Relaxed structures from a DFT study of HNMe2 adsorbed on fluorinated rutile TiO2(110), with 5.2 terminal F and 5.2 bridging F per nm²

They can include metastable forms and reference structures, such as a clean host or a free molecule. Learned potentials proposed many of the starting structures, and made any amorphous part.

A slab (C2F12H19NO72Ti36), relaxed in r2SCAN+rVV10 with the first 54 atoms held:
142
Lattice="10.9719 0 0 3.3121 10.4601 0 0 0 32" pbc="T T F"
H 0.694 0.504 5
H 3.074 2.247 5
H 5.455 3.991 5
H 7.835 5.734 5
H 10.216 7.477 5
H 12.597 9.221 5
H 6.2 1.511 5.433
O 2.484 1.582 5.391
O 4.865 3.325 5.391
H 8.581 3.255 5.433
H 10.962 4.998 5.433
O 7.245 5.068 5.391
H 2.371 6.741 5.433
O 9.626 6.812 5.391
H 4.751 8.485 5.433
O 12.007 8.555 5.391
H 7.132 10.228 5.433
O 3.415 10.299 5.391
O 6.676 0.872 6.001
O 9.057 2.615 6.001
O 11.438 4.358 6.001
O 2.846 6.102 6.001
O 5.227 7.845 6.001
O 7.608 9.588 6.001
Ti 0 0 7.27
Ti 5.486 0 7.27
O 9.032 0.152 7.27
O 4.321 1.591 7.27
Ti 2.381 1.743 7.27
Ti 7.867 1.743 7.27
O 11.413 1.895 7.27
O 6.701 3.335 7.27
Ti 4.761 3.487 7.27
Ti 10.247 3.487 7.27
O 2.821 3.639 7.27
O 9.082 5.078 7.27
Ti 1.656 5.23 7.27
Ti 7.142 5.23 7.27
O 5.202 5.382 7.27
O 11.463 6.821 7.27
Ti 4.037 6.973 7.27
Ti 9.523 6.973 7.27
O 7.583 7.125 7.27
O 2.871 8.565 7.27
Ti 6.417 8.717 7.27
Ti 11.903 8.717 7.27
O 9.963 8.869 7.27
O 5.252 10.308 7.27
O 6.676 0.872 8.538
O 9.057 2.615 8.538
O 11.438 4.358 8.538
O 2.846 6.102 8.538
O 5.227 7.845 8.538
O 7.608 9.588 8.538
O 2.4 1.743 9.284
O 4.782 3.481 9.281
O 7.165 5.215 9.281
O 9.549 6.963 9.284
O 11.924 8.707 9.283
O 3.33 10.456 9.281
Ti 6.681 0.85 10.472
O 4.753 1 10.521
O 11 2.467 10.529
O 9.517 4.488 10.529
O 4.799 5.957 10.514
Ti 2.862 6.09 10.47
O 7.173 7.698 10.528
Ti 5.229 7.832 10.502
O 3.315 7.984 10.522
O 9.546 9.431 10.52
Ti 7.618 9.58 10.502
O 5.689 9.72 10.535
O 8.616 0.726 10.553
Ti 1.178 0.832 10.551
Ti 3.551 2.586 10.581
Ti 9.078 2.616 10.561
O 7.139 2.74 10.568
O 2.408 4.214 10.562
Ti 5.935 4.319 10.557
Ti 11.425 4.334 10.561
Ti 8.312 6.082 10.558
O 11.907 6.229 10.566
Ti 10.706 7.808 10.57
Ti 13.072 9.561 10.574
O 0.017 0.012 11.823
O 2.386 1.736 11.826
O 4.782 3.476 11.81
O 7.166 5.234 11.822
O 9.54 6.943 11.828
O 11.915 8.712 11.808
O 6.623 0.813 12.478
O 2.929 6.155 12.468
O 5.238 7.846 12.515
O 7.618 9.596 12.517
O 9.11 2.652 12.558
O 11.379 4.322 12.556
Ti 7.84 1.792 13.509
Ti 12.592 5.283 13.485
O 9.014 0.144 13.711
O 2.829 3.664 13.727
O 11.504 6.818 13.705
Ti 6.375 8.789 13.665
Ti 5.439 0.075 13.768
O 4.35 1.565 13.783
O 6.726 3.32 13.76
O 5.187 5.405 13.766
Ti 3.999 7.036 13.762
O 7.604 7.152 13.762
O 2.913 8.549 13.794
O 9.944 8.874 13.825
O 5.265 10.294 13.768
Ti 10.922 0.064 13.877
Ti 2.337 1.811 13.874
O 11.391 1.957 13.92
Ti 4.743 3.529 13.889
O 9.111 4.98 13.928
Ti 7.084 5.282 13.85
Ti 9.507 7.046 13.872
Ti 11.888 8.74 13.896
Ti 10.187 3.561 14.227
F 6.688 0.866 14.975
F 8.911 2.332 15.015
F 11.696 4.527 15.007
F 2.858 6.099 14.962
F 5.263 7.848 15.019
F 7.595 9.581 15.026
F 2.479 1.721 15.641
F 7.045 5.351 15.63
F 9.628 6.866 15.648
F 4.774 3.483 15.652
F 11.937 8.695 15.657
F 14.253 10.438 15.651
N 10.06 3.816 16.554
H 10.235 4.818 16.617
H 7.956 3.971 16.769
H 1.157 3.405 16.851
H 11.043 2.011 17
C 11.162 3.075 17.209
H 8.673 2.446 17.34
C 8.804 3.524 17.272
H 11.11 3.228 18.29
H 8.876 3.931 18.285

A slab (C2F12H19NO72Ti36), relaxed in r2SCAN+rVV10 with the first 54 atoms held:
142
Lattice="10.9719 0 0 3.3121 10.4601 0 0 0 32" pbc="T T F"
H 0.694 0.504 5
H 3.074 2.247 5
H 5.455 3.991 5
H 7.835 5.734 5
H 10.216 7.477 5
H 12.597 9.221 5
H 6.2 1.511 5.433
O 2.484 1.582 5.391
O 4.865 3.325 5.391
H 8.581 3.255 5.433
H 10.962 4.998 5.433
O 7.245 5.068 5.391
H 2.371 6.741 5.433
O 9.626 6.812 5.391
H 4.751 8.485 5.433
O 12.007 8.555 5.391
H 7.132 10.228 5.433
O 3.415 10.299 5.391
O 6.676 0.872 6.001
O 9.057 2.615 6.001
O 11.438 4.358 6.001
O 2.846 6.102 6.001
O 5.227 7.845 6.001
O 7.608 9.588 6.001
Ti 0 0 7.27
Ti 5.486 0 7.27
O 9.032 0.152 7.27
O 4.321 1.591 7.27
Ti 2.381 1.743 7.27
Ti 7.867 1.743 7.27
O 11.413 1.895 7.27
O 6.701 3.335 7.27
Ti 4.761 3.487 7.27
Ti 10.247 3.487 7.27
O 2.821 3.639 7.27
O 9.082 5.078 7.27
Ti 1.656 5.23 7.27
Ti 7.142 5.23 7.27
O 5.202 5.382 7.27
O 11.463 6.821 7.27
Ti 4.037 6.973 7.27
Ti 9.523 6.973 7.27
O 7.583 7.125 7.27
O 2.871 8.565 7.27
Ti 6.417 8.717 7.27
Ti 11.903 8.717 7.27
O 9.963 8.869 7.27
O 5.252 10.308 7.27
O 6.676 0.872 8.538
O 9.057 2.615 8.538
O 11.438 4.358 8.538
O 2.846 6.102 8.538
O 5.227 7.845 8.538
O 7.608 9.588 8.538
O 2.403 1.733 9.28
O 4.785 3.477 9.28
O 7.159 5.225 9.283
O 9.54 6.97 9.282
O 11.922 8.715 9.284
O 3.333 10.456 9.28
Ti 1.171 0.827 10.549
O 4.756 1.005 10.53
O 11.008 2.471 10.52
Ti 9.073 2.598 10.473
O 2.408 4.213 10.532
Ti 5.954 4.329 10.549
Ti 11.436 4.347 10.502
O 9.523 4.495 10.521
O 4.784 5.948 10.52
Ti 2.854 6.096 10.502
O 11.899 6.234 10.535
Ti 5.232 7.824 10.473
Ti 10.701 7.811 10.544
O 3.304 7.974 10.521
O 9.55 9.442 10.533
O 8.619 0.727 10.56
Ti 6.662 0.853 10.56
Ti 3.547 2.599 10.556
O 7.143 2.744 10.557
Ti 8.319 6.078 10.593
O 7.168 7.7 10.56
Ti 7.627 9.592 10.558
Ti 13.072 9.558 10.593
O 5.691 9.715 10.557
O 2.404 1.743 11.819
O 4.772 3.476 11.818
O 7.159 5.211 11.811
O 9.541 6.973 11.821
O 11.912 8.709 11.824
O 3.339 10.447 11.81
O 9.125 2.661 12.479
O 11.434 4.367 12.518
O 2.851 6.116 12.519
O 5.173 7.803 12.48
O 6.626 0.85 12.556
O 7.654 9.637 12.555
Ti 7.836 1.788 13.519
Ti 6.395 8.767 13.519
O 9.059 0.181 13.712
Ti 12.577 5.311 13.668
O 7.558 7.117 13.711
O 4.364 1.545 13.839
Ti 2.311 1.807 13.835
O 11.405 1.922 13.793
O 6.728 3.311 13.752
Ti 4.732 3.581 13.833
Ti 10.198 3.561 13.765
O 2.812 3.666 13.755
O 9.116 5.056 13.802
O 5.192 5.406 13.794
O 11.476 6.817 13.786
Ti 3.992 7.05 13.765
O 2.895 8.535 13.803
O 5.28 10.287 13.752
Ti 10.963 0.028 13.897
Ti 7.129 5.254 13.901
Ti 9.472 7.063 13.885
Ti 11.844 8.799 13.889
O 9.936 8.919 13.87
Ti 5.404 0.124 14.185
F 6.962 0.884 15.006
F 9.063 2.606 14.977
F 11.465 4.367 15.023
F 2.842 6.086 15.023
F 5.246 7.845 14.977
F 7.523 9.327 15.006
F 2.408 1.747 15.626
F 4.767 3.469 15.624
F 7.158 5.213 15.662
F 9.481 6.961 15.65
F 11.94 8.762 15.654
F 3.338 10.45 15.659
H 4.354 1.567 16.311
N 4.936 0.761 16.533
H 6.531 2.111 16.866
H 6.47 10.12 16.856
C 6.071 1.25 17.339
C 7.428 10.294 17.335
H 6.809 0.458 17.463
H 7.954 9.348 17.465
H 3.932 0.274 18.319
H 5.709 1.554 18.325
